Relaxed structures: Ag(111) on InTaO4(010) (wolframite structure)

The metal film is strained to fit the substrate, and the learned potential PET-MAD placed it. DFT then relaxed the substrate's upper half and the film's two nearest planes, with the rest of the film rigid.

The substrate's slab alone (12 In, 48 O and 12 Ta atoms), relaxed in r2SCAN+rVV10:
72
Lattice="-5.1548 0 0 0.3284 -14.4893 0 0 0 30.4808" pbc="T T F"
O -1.965 -13.233 5.5
O -0.061 -10.913 5.501
O -2.074 -8.403 5.5
O -0.171 -6.083 5.501
O -2.184 -3.574 5.5
O -0.28 -1.253 5.501
In -3.645 -9.658 6.025
In -3.754 -4.828 6.025
In -3.864 0.001 6.025
Ta -1.013 -12.073 6.626
Ta -1.123 -7.243 6.626
Ta -1.232 -2.413 6.626
O -4.584 -13.135 7.151
O -2.598 -11.011 7.151
O -4.694 -8.306 7.151
O -2.707 -6.182 7.151
O -4.803 -3.476 7.151
O -2.816 -1.352 7.151
O -1.972 -13.117 8.291
O -0.057 -11.031 8.292
O -2.081 -8.287 8.291
O -0.166 -6.201 8.292
O -2.19 -3.458 8.291
O -0.276 -1.371 8.292
Ta -3.592 -12.075 8.741
Ta -3.701 -7.245 8.741
Ta -3.811 -2.415 8.741
In -1.07 -9.66 9.555
In -1.179 -4.83 9.555
In -1.289 0 9.555
O -4.344 -13.327 9.925
O -2.841 -10.822 9.925
O -4.453 -8.497 9.925
O -2.951 -5.992 9.925
O -4.563 -3.668 9.925
O -3.06 -1.162 9.925
O -1.767 -13.326 11.269
O -0.263 -10.824 11.269
O -1.877 -8.496 11.269
O -0.372 -5.994 11.269
O -1.986 -3.667 11.269
O -0.482 -1.164 11.269
In -3.647 -9.66 11.653
In -3.757 -4.83 11.653
In -3.866 -0.001 11.653
Ta -1.015 -12.075 12.454
Ta -1.124 -7.245 12.454
Ta -1.234 -2.415 12.454
O -4.552 -13.118 12.91
O -2.632 -11.032 12.911
O -4.662 -8.288 12.91
O -2.742 -6.202 12.911
O -4.771 -3.458 12.91
O -2.851 -1.372 12.911
O -2.01 -13.138 14.045
O -0.02 -11.012 14.045
O -2.119 -8.308 14.045
O -0.129 -6.182 14.045
O -2.229 -3.479 14.045
O -0.239 -1.352 14.045
Ta -3.592 -12.075 14.574
Ta -3.702 -7.245 14.574
Ta -3.811 -2.415 14.574
In -1.07 -9.66 15.172
In -1.179 -4.83 15.172
In -1.289 -0.001 15.172
O -4.545 -13.234 15.699
O -2.64 -10.916 15.699
O -4.654 -8.405 15.699
O -2.749 -6.086 15.699
O -4.764 -3.575 15.699
O -2.859 -1.256 15.699

The strained film alone (40 Ag atoms), relaxed in r2SCAN+rVV10:
40
Lattice="-5.1548 0 0 0.3284 -14.4893 0 0 0 30.4808" pbc="T T F"
Ag -2.183 -14.124 18.095
Ag -4.793 -12.675 18.095
Ag -2.249 -11.226 18.095
Ag -4.859 -9.778 18.095
Ag -2.314 -8.329 18.095
Ag -4.925 -6.88 18.095
Ag -2.38 -5.431 18.095
Ag -4.99 -3.982 18.095
Ag -2.446 -2.533 18.095
Ag -5.056 -1.084 18.095
Ag -3.865 -14.095 20.395
Ag -1.32 -12.646 20.395
Ag -3.931 -11.197 20.395
Ag -1.386 -9.748 20.395
Ag -3.996 -8.299 20.395
Ag -1.452 -6.85 20.395
Ag -4.062 -5.401 20.395
Ag -1.517 -3.952 20.395
Ag -4.128 -2.503 20.395
Ag -1.583 -1.054 20.395
Ag -0.388 -14.052 22.697
Ag -2.998 -12.603 22.697
Ag -0.453 -11.154 22.697
Ag -3.063 -9.705 22.697
Ag -0.519 -8.256 22.697
Ag -3.129 -6.807 22.697
Ag -0.585 -5.358 22.697
Ag -3.195 -3.909 22.697
Ag -0.65 -2.46 22.697
Ag -3.26 -1.011 22.697
Ag -2.106 -14.051 25.05
Ag -4.716 -12.603 25.05
Ag -2.172 -11.154 25.05
Ag -4.782 -9.705 25.05
Ag -2.237 -8.256 25.05
Ag -4.848 -6.807 25.05
Ag -2.303 -5.358 25.05
Ag -4.913 -3.909 25.05
Ag -2.369 -2.46 25.05
Ag -4.979 -1.011 25.05
